Relaxed structures from a DFT study of an adlayer of CH3 on Ru(10-15)

They can include metastable forms and reference structures, such as a clean host or a free molecule. Learned potentials proposed many of the starting structures, and made any amorphous part.

A slab (C10H30Ru80), relaxed in rev-vdW-DF2 with the first 40 atoms held:
120
Lattice="12.5651 0 0 -1.1695 10.7792 0 0 0 25" pbc="T T F"
Ru 6.883 0.747 6
Ru 6.591 3.442 6
Ru 6.299 6.136 6
Ru 6.006 8.831 6
Ru 0.308 0.034 6.134
Ru 0.016 2.728 6.134
Ru -0.276 5.423 6.134
Ru -0.569 8.118 6.134
Ru 4.544 1.856 6.803
Ru 4.252 4.551 6.803
Ru 3.96 7.246 6.803
Ru 3.667 9.941 6.803
Ru 10.535 1.143 6.937
Ru 10.242 3.838 6.937
Ru 9.95 6.533 6.937
Ru 9.657 9.227 6.937
Ru 2.498 0.271 7.607
Ru 2.205 2.966 7.607
Ru 1.913 5.661 7.607
Ru 1.621 8.355 7.607
Ru 8.196 2.252 7.741
Ru 7.903 4.947 7.741
Ru 7.611 7.642 7.741
Ru 7.318 10.337 7.741
Ru 0.159 1.381 8.411
Ru -0.134 4.075 8.411
Ru -0.426 6.77 8.411
Ru -0.718 9.465 8.411
Ru 6.149 0.667 8.544
Ru 5.857 3.362 8.544
Ru 5.564 6.057 8.544
Ru 5.272 8.752 8.544
Ru 10.385 2.49 9.214
Ru 10.092 5.185 9.214
Ru 9.8 7.88 9.214
Ru 9.508 10.574 9.214
Ru 3.81 1.777 9.348
Ru 3.518 4.471 9.348
Ru 3.225 7.166 9.348
Ru 2.933 9.861 9.348
Ru 8.348 0.9 10.009
Ru 8.051 3.604 10.014
Ru 7.764 6.29 10.005
Ru 7.454 8.989 10
Ru 1.772 0.193 10.118
Ru 1.464 2.879 10.114
Ru 1.188 5.585 10.123
Ru 0.896 8.274 10.117
Ru 5.984 2.021 10.791
Ru 5.703 4.705 10.788
Ru 5.422 7.41 10.794
Ru 5.116 10.086 10.801
Ru 11.984 1.298 10.93
Ru 11.379 6.682 10.914
Ru 11.095 9.384 10.927
Ru 11.676 4.015 10.955
Ru 3.946 0.434 11.65
Ru 3.616 3.115 11.588
Ru 3.351 5.819 11.642
Ru 3.057 8.512 11.622
Ru 9.347 5.121 11.701
Ru 9.032 7.8 11.685
Ru 8.78 10.476 11.702
Ru 9.595 2.407 11.754
Ru 1.568 1.52 12.327
Ru 1.317 4.235 12.305
Ru 0.986 6.877 12.333
Ru 0.658 9.619 12.359
Ru 7.567 0.841 12.45
Ru 7.281 3.483 12.476
Ru 6.96 6.188 12.482
Ru 6.714 8.934 12.502
Ru 12.191 0.007 13.135
Ru 11.979 2.7 13.11
Ru 11.316 8 13.086
Ru 11.616 5.318 13.228
Ru 5.222 1.892 13.328
Ru 4.99 4.656 13.26
Ru 4.704 7.277 13.259
Ru 4.372 10.065 13.325
C 8.679 2.328 13.867
H 9.781 2.481 14.026
H 1.11 9.335 14.318
H 8.434 1.392 14.423
H 8.186 3.178 14.42
C 0.485 8.382 14.357
H 7.349 6.179 14.515
H 1.213 7.554 14.534
C 7.424 9.127 14.524
C 6.23 6.019 14.627
H 10.088 7.566 14.631
H 3.669 4.174 14.709
C 10.539 6.522 14.718
H 8.172 8.341 14.703
H 7.914 10.095 14.698
C 4.239 3.189 14.821
H 9.629 5.903 14.792
H 3.393 2.477 14.877
H 3.41 7.52 14.873
C 3.841 8.567 14.895
H -0.164 2.974 15.034
C 11.966 4.033 14.978
C 5.816 0.836 15.11
H 2.942 9.178 15.085
H 5.224 10.645 15.111
C 11.678 0.085 15.167
H 5.884 6.89 15.218
H 6.146 5.128 15.279
H -0.102 8.503 15.284
H 6.608 9.007 15.253
H 10.924 0.846 15.423
H 6.568 1.536 15.513
H 0.193 4.611 15.48
H 10.131 9.877 15.48
H 11.058 4.025 15.6
H 0.045 0.311 15.715
H 11.105 6.499 15.661
H 4.989 0.733 15.829
H 4.779 3.219 15.779
H 4.511 8.64 15.764

A slab (C10H30Ru80), relaxed in rev-vdW-DF2 with the first 40 atoms held:
120
Lattice="12.5651 0 0 -1.1695 10.7792 0 0 0 25" pbc="T T F"
Ru 6.883 0.747 6
Ru 6.591 3.442 6
Ru 6.299 6.136 6
Ru 6.006 8.831 6
Ru 0.308 0.034 6.134
Ru 0.016 2.728 6.134
Ru -0.276 5.423 6.134
Ru -0.569 8.118 6.134
Ru 4.544 1.856 6.803
Ru 4.252 4.551 6.803
Ru 3.96 7.246 6.803
Ru 3.667 9.941 6.803
Ru 10.535 1.143 6.937
Ru 10.242 3.838 6.937
Ru 9.95 6.533 6.937
Ru 9.657 9.227 6.937
Ru 2.498 0.271 7.607
Ru 2.205 2.966 7.607
Ru 1.913 5.661 7.607
Ru 1.621 8.355 7.607
Ru 8.196 2.252 7.741
Ru 7.903 4.947 7.741
Ru 7.611 7.642 7.741
Ru 7.318 10.337 7.741
Ru 0.159 1.381 8.411
Ru -0.134 4.075 8.411
Ru -0.426 6.77 8.411
Ru -0.718 9.465 8.411
Ru 6.149 0.667 8.544
Ru 5.857 3.362 8.544
Ru 5.564 6.057 8.544
Ru 5.272 8.752 8.544
Ru 10.385 2.49 9.214
Ru 10.092 5.185 9.214
Ru 9.8 7.88 9.214
Ru 9.508 10.574 9.214
Ru 3.81 1.777 9.348
Ru 3.518 4.471 9.348
Ru 3.225 7.166 9.348
Ru 2.933 9.861 9.348
Ru 8.349 0.908 10.01
Ru 8.04 3.599 10.004
Ru 7.764 6.287 9.998
Ru 7.466 8.985 10.006
Ru 1.773 0.194 10.124
Ru 1.462 2.886 10.117
Ru 1.193 5.578 10.13
Ru 0.887 8.275 10.115
Ru 5.985 2.025 10.795
Ru 5.712 4.697 10.787
Ru 5.408 7.401 10.791
Ru 5.107 10.092 10.795
Ru 11.981 1.314 10.928
Ru 11.688 3.975 10.912
Ru 11.39 6.706 10.926
Ru 11.091 9.376 10.944
Ru 3.948 0.437 11.645
Ru 3.622 3.128 11.607
Ru 3.346 5.829 11.642
Ru 3.052 8.515 11.61
Ru 9.643 2.433 11.704
Ru 9.347 5.085 11.69
Ru 9.036 7.774 11.715
Ru 8.714 10.486 11.756
Ru 1.6 1.562 12.318
Ru 1.282 4.213 12.323
Ru 0.975 6.914 12.35
Ru 7.57 0.805 12.446
Ru 0.676 9.618 12.356
Ru 7.302 3.491 12.501
Ru 6.966 6.213 12.469
Ru 6.704 8.932 12.463
Ru 12.203 0.035 13.089
Ru 11.558 5.276 13.068
Ru 11.306 8.031 13.104
Ru 5.237 1.861 13.327
Ru 11.989 2.667 13.297
Ru 4.964 4.643 13.264
Ru 4.745 7.268 13.26
Ru 4.37 10.036 13.327
C 7.804 10.372 13.861
H 8.909 10.431 14.054
C 0.587 8.247 14.299
H 1.157 9.226 14.341
H 8.532 0.459 14.411
H 1.376 7.44 14.355
H 7.476 9.443 14.41
C 8.139 3.511 14.488
H 7.332 6.251 14.466
H 8.726 4.431 14.628
C 6.2 6.259 14.621
H 8.816 2.658 14.66
H 3.639 4.128 14.731
H 9.045 7.838 14.673
C 4.262 3.178 14.824
H 3.457 2.419 14.889
H 3.512 7.484 14.895
C 10.121 7.884 14.885
C 3.901 8.549 14.918
H 12.396 0.151 15.018
C 12.155 1.279 14.991
C 11.825 4.091 14.977
H 11.78 5.243 14.993
C 5.871 0.806 15.096
H 5.994 5.261 15.089
H 2.981 9.126 15.121
H 5.218 10.578 15.107
H 7.329 3.48 15.233
H 0.05 8.194 15.259
H 6.676 1.47 15.45
H 6.062 7.005 15.421
H 10.403 6.97 15.432
H 10.326 8.756 15.527
H 11.216 1.375 15.561
H 0.425 1.686 15.58
H 10.939 3.779 15.552
H 0.176 3.912 15.558
H 5.065 0.758 15.844
H 4.824 3.222 15.769
H 4.576 8.636 15.781

A slab (C10H30Ru80), relaxed in rev-vdW-DF2 with the first 40 atoms held:
120
Lattice="12.5651 0 0 -1.1695 10.7792 0 0 0 25" pbc="T T F"
Ru 6.883 0.747 6
Ru 6.591 3.442 6
Ru 6.299 6.136 6
Ru 6.006 8.831 6
Ru 0.308 0.034 6.134
Ru 0.016 2.728 6.134
Ru -0.276 5.423 6.134
Ru -0.569 8.118 6.134
Ru 4.544 1.856 6.803
Ru 4.252 4.551 6.803
Ru 3.96 7.246 6.803
Ru 3.667 9.941 6.803
Ru 10.535 1.143 6.937
Ru 10.242 3.838 6.937
Ru 9.95 6.533 6.937
Ru 9.657 9.227 6.937
Ru 2.498 0.271 7.607
Ru 2.205 2.966 7.607
Ru 1.913 5.661 7.607
Ru 1.621 8.355 7.607
Ru 8.196 2.252 7.741
Ru 7.903 4.947 7.741
Ru 7.611 7.642 7.741
Ru 7.318 10.337 7.741
Ru 0.159 1.381 8.411
Ru -0.134 4.075 8.411
Ru -0.426 6.77 8.411
Ru -0.718 9.465 8.411
Ru 6.149 0.667 8.544
Ru 5.857 3.362 8.544
Ru 5.564 6.057 8.544
Ru 5.272 8.752 8.544
Ru 10.385 2.49 9.214
Ru 10.092 5.185 9.214
Ru 9.8 7.88 9.214
Ru 9.508 10.574 9.214
Ru 3.81 1.777 9.348
Ru 3.518 4.471 9.348
Ru 3.225 7.166 9.348
Ru 2.933 9.861 9.348
Ru 8.348 0.909 10.012
Ru 8.046 3.595 10.005
Ru 7.764 6.294 10.008
Ru 7.467 8.982 10.01
Ru 1.768 0.188 10.123
Ru 1.474 2.883 10.116
Ru 1.196 5.582 10.118
Ru 0.877 8.279 10.105
Ru 5.992 2.024 10.798
Ru 5.718 4.701 10.796
Ru 5.407 7.406 10.785
Ru 5.108 10.091 10.789
Ru 11.977 1.316 10.946
Ru 11.668 3.987 10.923
Ru 11.387 6.691 10.939
Ru 11.1 9.37 10.933
Ru 3.951 0.413 11.643
Ru 3.637 3.127 11.62
Ru 3.36 5.818 11.623
Ru 3.022 8.504 11.591
Ru 9.641 2.433 11.71
Ru 9.332 5.089 11.7
Ru 9.065 7.787 11.701
Ru 8.717 10.483 11.754
Ru 1.61 1.546 12.307
Ru 1.282 4.197 12.332
Ru 0.961 6.919 12.348
Ru 0.686 9.596 12.328
Ru 7.578 0.803 12.453
Ru 7.272 3.484 12.513
Ru 6.96 6.228 12.479
Ru 6.684 8.943 12.473
Ru 11.624 5.304 13.098
Ru 11.312 8.077 13.133
Ru 11.093 10.777 13.105
Ru 11.938 2.616 13.242
Ru 4.733 7.303 13.248
Ru 5.215 1.881 13.323
Ru 4.967 4.662 13.266
Ru 4.338 10.037 13.334
C 7.801 10.361 13.865
H 8.912 10.442 14.018
C 0.939 5.671 14.284
H 1.578 6.608 14.288
H 8.534 0.449 14.42
H 1.66 4.829 14.441
H 7.503 9.43 14.424
H 7.304 6.32 14.49
C 7.788 3.458 14.6
C 6.17 6.326 14.634
H 3.648 4.162 14.73
H 3.309 2.467 14.844
H 8.382 2.566 14.847
C 4.173 3.156 14.8
C 11.086 3.871 14.83
H 8.397 4.351 14.795
H 10.61 4.909 14.795
H 3.459 7.464 14.771
C 3.707 8.577 14.852
H 2.696 9.016 14.935
H 0.131 0.223 15.009
C 12.29 1.3 14.973
C 5.802 0.44 15.109
H 6.107 1.529 15.111
H 10.215 3.246 15.062
H 5.953 5.352 15.138
H 9.729 7.202 15.127
C 10.469 8.014 15.053
H 0.338 5.75 15.204
H 6.918 3.479 15.271
H 6.015 7.109 15.396
H 10.003 8.954 15.384
H 0.539 1.839 15.483
H 5.536 10.744 15.527
H 11.39 1.305 15.606
H 11.788 3.875 15.677
H 11.327 7.793 15.716
H 4.967 0.334 15.817
H 4.72 3.144 15.756
H 4.26 8.704 15.794

A slab (C12H36Ru80), relaxed in rev-vdW-DF2 with the first 40 atoms held:
128
Lattice="12.5651 0 0 -1.1695 10.7792 0 0 0 25" pbc="T T F"
Ru 6.883 0.747 6
Ru 6.591 3.442 6
Ru 6.299 6.136 6
Ru 6.006 8.831 6
Ru 0.308 0.034 6.134
Ru 0.016 2.728 6.134
Ru -0.276 5.423 6.134
Ru -0.569 8.118 6.134
Ru 4.544 1.856 6.803
Ru 4.252 4.551 6.803
Ru 3.96 7.246 6.803
Ru 3.667 9.941 6.803
Ru 10.535 1.143 6.937
Ru 10.242 3.838 6.937
Ru 9.95 6.533 6.937
Ru 9.657 9.227 6.937
Ru 2.498 0.271 7.607
Ru 2.205 2.966 7.607
Ru 1.913 5.661 7.607
Ru 1.621 8.355 7.607
Ru 8.196 2.252 7.741
Ru 7.903 4.947 7.741
Ru 7.611 7.642 7.741
Ru 7.318 10.337 7.741
Ru 0.159 1.381 8.411
Ru -0.134 4.075 8.411
Ru -0.426 6.77 8.411
Ru -0.718 9.465 8.411
Ru 6.149 0.667 8.544
Ru 5.857 3.362 8.544
Ru 5.564 6.057 8.544
Ru 5.272 8.752 8.544
Ru 10.385 2.49 9.214
Ru 10.092 5.185 9.214
Ru 9.8 7.88 9.214
Ru 9.508 10.574 9.214
Ru 3.81 1.777 9.348
Ru 3.518 4.471 9.348
Ru 3.225 7.166 9.348
Ru 2.933 9.861 9.348
Ru 8.347 0.908 10.011
Ru 8.045 3.596 9.996
Ru 7.774 6.298 10.025
Ru 7.481 8.977 10.028
Ru 1.776 0.195 10.115
Ru 1.475 2.887 10.109
Ru 1.194 5.579 10.123
Ru 0.888 8.276 10.11
Ru 5.981 2.029 10.778
Ru 5.714 4.695 10.784
Ru 5.401 7.402 10.777
Ru 5.103 10.094 10.785
Ru 11.971 1.31 10.935
Ru 11.675 3.981 10.929
Ru 11.389 6.692 10.934
Ru 11.103 9.383 10.942
Ru 3.964 0.455 11.617
Ru 3.625 3.123 11.606
Ru 3.356 5.825 11.611
Ru 3.034 8.511 11.602
Ru 9.639 2.424 11.708
Ru 9.338 5.067 11.701
Ru 9.033 7.776 11.828
Ru 8.7 10.5 11.78
Ru 1.579 1.56 12.321
Ru 1.276 4.226 12.333
Ru 0.998 6.896 12.328
Ru 0.717 9.637 12.322
Ru 7.553 0.802 12.442
Ru 7.265 3.48 12.501
Ru 6.919 6.187 12.465
Ru 6.636 8.952 12.463
Ru 12.262 0.01 13.094
Ru 11.632 5.313 13.08
Ru 11.287 8.032 13.137
Ru 4.953 4.638 13.247
Ru 5.234 1.874 13.341
Ru 11.8 2.641 13.252
Ru 4.717 7.286 13.25
Ru 4.329 10.016 13.332
H 8.479 7.713 13.647
C 7.625 10.393 13.893
H 8.737 10.411 13.961
C 1.654 0.181 14.209
C 1.094 5.579 14.204
C 9.512 7.747 14.198
H 1.312 10.186 14.211
H 2.208 1.164 14.276
H 1.831 4.734 14.322
H 1.722 6.515 14.254
H 8.429 0.502 14.459
H 7.244 6.21 14.544
H 7.291 9.493 14.476
C 7.86 3.499 14.562
H 8.457 4.405 14.736
C 6.123 6.264 14.66
H 9.516 6.795 14.749
H 8.483 2.623 14.79
H 3.776 4.178 14.802
H 3.443 7.445 14.805
C 11.47 1.236 14.913
C 4.296 3.163 14.871
C 11.157 3.977 14.889
H 10.857 5.08 14.898
C 3.694 8.553 14.867
H 9.361 8.586 14.895
H 11.545 0.102 14.982
H 3.427 2.504 15.03
H 2.693 8.993 15.007
C 5.752 0.747 15.105
H 0.487 5.591 15.117
H 5.111 10.522 15.116
H 1.155 0.055 15.179
H 10.432 1.431 15.216
H 7.004 3.504 15.25
H 10.235 3.502 15.234
H 5.868 5.328 15.204
C -0.562 8.111 15.181
H 0.528 8.224 15.243
H 5.963 7.093 15.373
H 6.543 1.404 15.5
H 12.164 1.588 15.694
H 11.939 3.89 15.66
H 11.711 7.195 15.717
H 11.53 8.955 15.705
H 4.925 0.679 15.829
H 4.905 3.188 15.787
H 4.28 8.681 15.789

A slab (C12H36Ru80), relaxed in rev-vdW-DF2 with the first 40 atoms held:
128
Lattice="12.5651 0 0 -1.1695 10.7792 0 0 0 25" pbc="T T F"
Ru 6.883 0.747 6
Ru 6.591 3.442 6
Ru 6.299 6.136 6
Ru 6.006 8.831 6
Ru 0.308 0.034 6.134
Ru 0.016 2.728 6.134
Ru -0.276 5.423 6.134
Ru -0.569 8.118 6.134
Ru 4.544 1.856 6.803
Ru 4.252 4.551 6.803
Ru 3.96 7.246 6.803
Ru 3.667 9.941 6.803
Ru 10.535 1.143 6.937
Ru 10.242 3.838 6.937
Ru 9.95 6.533 6.937
Ru 9.657 9.227 6.937
Ru 2.498 0.271 7.607
Ru 2.205 2.966 7.607
Ru 1.913 5.661 7.607
Ru 1.621 8.355 7.607
Ru 8.196 2.252 7.741
Ru 7.903 4.947 7.741
Ru 7.611 7.642 7.741
Ru 7.318 10.337 7.741
Ru 0.159 1.381 8.411
Ru -0.134 4.075 8.411
Ru -0.426 6.77 8.411
Ru -0.718 9.465 8.411
Ru 6.149 0.667 8.544
Ru 5.857 3.362 8.544
Ru 5.564 6.057 8.544
Ru 5.272 8.752 8.544
Ru 10.385 2.49 9.214
Ru 10.092 5.185 9.214
Ru 9.8 7.88 9.214
Ru 9.508 10.574 9.214
Ru 3.81 1.777 9.348
Ru 3.518 4.471 9.348
Ru 3.225 7.166 9.348
Ru 2.933 9.861 9.348
Ru 8.338 0.911 10.006
Ru 8.046 3.596 9.997
Ru 7.776 6.298 10.024
Ru 7.471 8.97 10.019
Ru 1.776 0.197 10.117
Ru 1.477 2.889 10.109
Ru 1.19 5.58 10.124
Ru 0.889 8.277 10.114
Ru 5.994 2.026 10.794
Ru 5.715 4.693 10.785
Ru 5.402 7.406 10.773
Ru 5.111 10.089 10.793
Ru 11.974 1.311 10.921
Ru 11.674 3.979 10.931
Ru 11.389 6.69 10.934
Ru 11.102 9.382 10.938
Ru 3.954 0.461 11.618
Ru 3.625 3.126 11.608
Ru 3.355 5.831 11.613
Ru 3.032 8.512 11.6
Ru 9.631 2.41 11.709
Ru 9.335 5.066 11.705
Ru 8.748 10.501 11.685
Ru 9.028 7.788 11.832
Ru 1.569 1.56 12.327
Ru 1.275 4.229 12.335
Ru 0.993 6.901 12.331
Ru 0.708 9.646 12.331
Ru 7.546 0.789 12.474
Ru 7.27 3.488 12.51
Ru 6.922 6.194 12.46
Ru 6.661 8.991 12.481
Ru 12.229 0.01 13.078
Ru 11.628 5.313 13.081
Ru 11.283 8.035 13.136
Ru 11.773 2.639 13.245
Ru 4.95 4.653 13.242
Ru 4.724 7.289 13.245
Ru 5.22 1.895 13.344
Ru 4.306 10.024 13.322
H 8.464 7.759 13.644
C 1.616 0.21 14.222
C 1.084 5.585 14.205
C 9.508 7.718 14.184
C 7.296 10.174 14.195
H 2.175 1.19 14.295
H 1.82 4.739 14.321
H 1.712 6.521 14.254
H 8.38 10.1 14.32
H 1.262 10.208 14.259
H 8.241 0.497 14.366
H 7.255 6.226 14.518
C 7.845 3.508 14.577
C 6.136 6.306 14.653
H 9.493 6.743 14.691
C 11.316 1.19 14.833
H 8.452 2.622 14.811
H 3.768 4.236 14.795
H 8.457 4.404 14.751
H 3.443 7.424 14.787
H 11.357 0.045 14.852
C 4.27 3.21 14.862
C 11.174 3.95 14.903
H 10.897 5.058 14.919
C 3.698 8.532 14.854
H 9.374 8.527 14.919
H 3.388 2.567 15.008
H 2.698 8.975 14.993
H 6.789 9.676 15.04
C 5.615 0.779 15.13
H 10.26 1.386 15.06
H 0.482 5.598 15.121
H 1.077 0.106 15.174
H 5.869 5.378 15.205
C -0.573 8.118 15.18
H 0.518 8.223 15.246
H 4.92 10.537 15.176
H 6.985 3.528 15.259
H 10.253 3.49 15.27
H 6.014 7.143 15.364
H 6.41 1.402 15.571
H 11.951 1.49 15.682
H 11.975 3.848 15.654
H 11.689 7.209 15.72
H 11.524 8.971 15.695
H 4.743 0.745 15.8
H 4.871 3.222 15.783
H 4.282 8.654 15.779

A slab (C12H36Ru80), relaxed in rev-vdW-DF2 with the first 40 atoms held:
128
Lattice="12.5651 0 0 -1.1695 10.7792 0 0 0 25" pbc="T T F"
Ru 6.883 0.747 6
Ru 6.591 3.442 6
Ru 6.299 6.136 6
Ru 6.006 8.831 6
Ru 0.308 0.034 6.134
Ru 0.016 2.728 6.134
Ru -0.276 5.423 6.134
Ru -0.569 8.118 6.134
Ru 4.544 1.856 6.803
Ru 4.252 4.551 6.803
Ru 3.96 7.246 6.803
Ru 3.667 9.941 6.803
Ru 10.535 1.143 6.937
Ru 10.242 3.838 6.937
Ru 9.95 6.533 6.937
Ru 9.657 9.227 6.937
Ru 2.498 0.271 7.607
Ru 2.205 2.966 7.607
Ru 1.913 5.661 7.607
Ru 1.621 8.355 7.607
Ru 8.196 2.252 7.741
Ru 7.903 4.947 7.741
Ru 7.611 7.642 7.741
Ru 7.318 10.337 7.741
Ru 0.159 1.381 8.411
Ru -0.134 4.075 8.411
Ru -0.426 6.77 8.411
Ru -0.718 9.465 8.411
Ru 6.149 0.667 8.544
Ru 5.857 3.362 8.544
Ru 5.564 6.057 8.544
Ru 5.272 8.752 8.544
Ru 10.385 2.49 9.214
Ru 10.092 5.185 9.214
Ru 9.8 7.88 9.214
Ru 9.508 10.574 9.214
Ru 3.81 1.777 9.348
Ru 3.518 4.471 9.348
Ru 3.225 7.166 9.348
Ru 2.933 9.861 9.348
Ru 8.337 0.912 10.007
Ru 8.046 3.597 9.997
Ru 7.776 6.301 10.024
Ru 7.47 8.971 10.019
Ru 1.776 0.197 10.116
Ru 1.481 2.889 10.112
Ru 1.19 5.58 10.123
Ru 0.884 8.275 10.11
Ru 5.995 2.027 10.804
Ru 5.714 4.695 10.789
Ru 5.399 7.408 10.768
Ru 5.109 10.087 10.785
Ru 11.975 1.31 10.923
Ru 11.675 3.978 10.929
Ru 11.389 6.69 10.934
Ru 11.102 9.381 10.938
Ru 3.959 0.434 11.615
Ru 3.633 3.122 11.619
Ru 3.355 5.824 11.614
Ru 3.024 8.507 11.59
Ru 9.632 2.413 11.709
Ru 9.334 5.069 11.707
Ru 8.745 10.5 11.688
Ru 9.029 7.791 11.829
Ru 1.57 1.554 12.328
Ru 1.277 4.225 12.334
Ru 0.992 6.895 12.332
Ru 0.712 9.642 12.326
Ru 7.546 0.793 12.472
Ru 7.279 3.493 12.509
Ru 6.921 6.2 12.458
Ru 6.651 8.995 12.483
Ru 12.235 0.006 13.079
Ru 11.626 5.311 13.079
Ru 11.282 8.034 13.136
Ru 11.778 2.637 13.245
Ru 4.95 4.668 13.248
Ru 4.726 7.309 13.244
Ru 5.218 1.907 13.33
Ru 4.309 10.032 13.339
H 8.462 7.761 13.642
C 1.625 0.19 14.219
C 1.083 5.586 14.205
C 9.504 7.724 14.184
H 1.274 10.189 14.247
C 7.354 10.199 14.155
H 8.444 10.156 14.249
H 2.182 1.17 14.295
H 1.808 4.732 14.325
H 1.721 6.515 14.258
H 8.257 0.503 14.368
H 7.25 6.219 14.523
C 7.839 3.477 14.583
C 6.128 6.281 14.643
H 9.489 6.751 14.694
C 11.349 1.195 14.849
H 8.465 2.602 14.808
C 4.226 3.225 14.845
H 3.696 4.229 14.791
H 8.433 4.384 14.769
H 3.499 7.449 14.794
H 11.4 0.052 14.879
C 11.168 3.952 14.897
H 10.882 5.059 14.909
H 9.37 8.537 14.915
C 3.73 8.568 14.878
H 3.372 2.539 14.964
H 2.717 8.971 15.043
H 6.885 9.645 14.987
C 5.609 0.473 15.12
H 10.296 1.388 15.093
H 5.988 1.542 15.14
H 0.475 5.604 15.118
H 1.091 0.077 15.173
H 5.869 5.334 15.172
C -0.575 8.111 15.181
H 0.517 8.215 15.248
H 6.983 3.474 15.272
H 10.246 3.488 15.26
H 5.979 7.096 15.372
H 5.277 10.748 15.626
H 11.997 1.507 15.684
H 11.963 3.857 15.654
H 11.687 7.2 15.72
H 11.522 8.963 15.698
H 4.715 0.424 15.76
H 4.819 3.234 15.772
H 4.323 8.686 15.798

A slab (C14H42Ru80), relaxed in rev-vdW-DF2 with the first 40 atoms held:
136
Lattice="12.5651 0 0 -1.1695 10.7792 0 0 0 25" pbc="T T F"
Ru 6.883 0.747 6
Ru 6.591 3.442 6
Ru 6.299 6.136 6
Ru 6.006 8.831 6
Ru 0.308 0.034 6.134
Ru 0.016 2.728 6.134
Ru -0.276 5.423 6.134
Ru -0.569 8.118 6.134
Ru 4.544 1.856 6.803
Ru 4.252 4.551 6.803
Ru 3.96 7.246 6.803
Ru 3.667 9.941 6.803
Ru 10.535 1.143 6.937
Ru 10.242 3.838 6.937
Ru 9.95 6.533 6.937
Ru 9.657 9.227 6.937
Ru 2.498 0.271 7.607
Ru 2.205 2.966 7.607
Ru 1.913 5.661 7.607
Ru 1.621 8.355 7.607
Ru 8.196 2.252 7.741
Ru 7.903 4.947 7.741
Ru 7.611 7.642 7.741
Ru 7.318 10.337 7.741
Ru 0.159 1.381 8.411
Ru -0.134 4.075 8.411
Ru -0.426 6.77 8.411
Ru -0.718 9.465 8.411
Ru 6.149 0.667 8.544
Ru 5.857 3.362 8.544
Ru 5.564 6.057 8.544
Ru 5.272 8.752 8.544
Ru 10.385 2.49 9.214
Ru 10.092 5.185 9.214
Ru 9.8 7.88 9.214
Ru 9.508 10.574 9.214
Ru 3.81 1.777 9.348
Ru 3.518 4.471 9.348
Ru 3.225 7.166 9.348
Ru 2.933 9.861 9.348
Ru 8.353 0.903 10.017
Ru 8.046 3.604 9.976
Ru 7.769 6.292 10.017
Ru 7.455 8.997 9.983
Ru 1.769 0.185 10.097
Ru 1.489 2.887 10.129
Ru 1.188 5.565 10.105
Ru 0.909 8.285 10.092
Ru 5.986 1.996 10.778
Ru 5.685 4.723 10.776
Ru 5.407 7.391 10.781
Ru 5.109 10.111 10.776
Ru 11.104 9.375 10.941
Ru 11.95 1.318 10.963
Ru 11.693 3.984 10.984
Ru 11.362 6.681 10.962
Ru 3.93 0.433 11.593
Ru 3.657 3.136 11.627
Ru 3.343 5.82 11.594
Ru 3.089 8.533 11.608
Ru 9.615 2.394 11.761
Ru 9.318 5.11 11.759
Ru 9.025 7.782 11.755
Ru 8.77 10.503 11.756
Ru 1.576 1.484 12.317
Ru 1.315 4.245 12.324
Ru 1.025 6.959 12.265
Ru 0.711 9.614 12.3
Ru 7.203 3.521 12.412
Ru 6.629 8.909 12.431
Ru 7.523 0.81 12.527
Ru 6.933 6.202 12.528
Ru 11.446 7.981 13.148
Ru 11.716 5.363 13.164
Ru 11.054 10.674 13.16
Ru 5.249 1.952 13.279
Ru 12.079 2.592 13.281
Ru 4.947 4.552 13.323
Ru 4.652 7.347 13.282
Ru 4.356 9.952 13.324
C 9.085 3.785 13.452
C 8.513 9.182 13.504
H 9.717 2.82 13.632
H 9.121 8.242 13.72
H 8.097 3.575 14.038
H 2.223 1.559 14.095
H 7.541 9.045 14.112
H 9.038 9.958 14.101
H 9.569 4.465 14.169
C 0.829 8.375 14.208
H 1.307 9.408 14.199
H 1.71 4.758 14.305
H 1.698 7.681 14.254
C 1.268 2.068 14.499
C 8.02 0.919 14.641
C 0.702 5.146 14.614
C 7.394 6.296 14.649
H 3.946 1.36 14.811
H 3.27 6.655 14.822
H 8.904 0.303 14.851
C 4.543 0.409 14.869
H 8.182 5.574 14.889
H 10.75 5.667 14.933
C 3.994 5.805 14.873
C 10.815 6.797 14.88
H 7.753 7.289 14.949
H 8.26 1.94 14.962
H 1.68 2.974 14.955
H 3.328 4.934 14.995
H 2.581 10.433 14.992
H 6.072 2.426 15.085
C 5.57 3.438 15.086
H 0.915 6.109 15.091
H 9.786 7.096 15.114
H 5.436 7.823 15.097
C 4.919 8.825 15.092
H 0.312 8.333 15.175
H 7.21 0.567 15.289
H 0.957 1.374 15.279
H 10.425 1.855 15.34
C 11.224 2.605 15.274
H 6.538 6.064 15.289
C 11.045 10.207 15.261
H 0.325 4.444 15.368
H 10.785 3.588 15.501
H 6.382 4.073 15.471
H 10.614 9.237 15.543
H 5.717 9.464 15.498
H 11.613 0.212 15.743
H 11.471 7.043 15.728
H -0.498 10.252 15.669
H 5.141 0.456 15.79
H 4.756 3.383 15.824
H 4.596 5.91 15.786
H 4.087 8.76 15.809
H 11.97 2.387 16.048
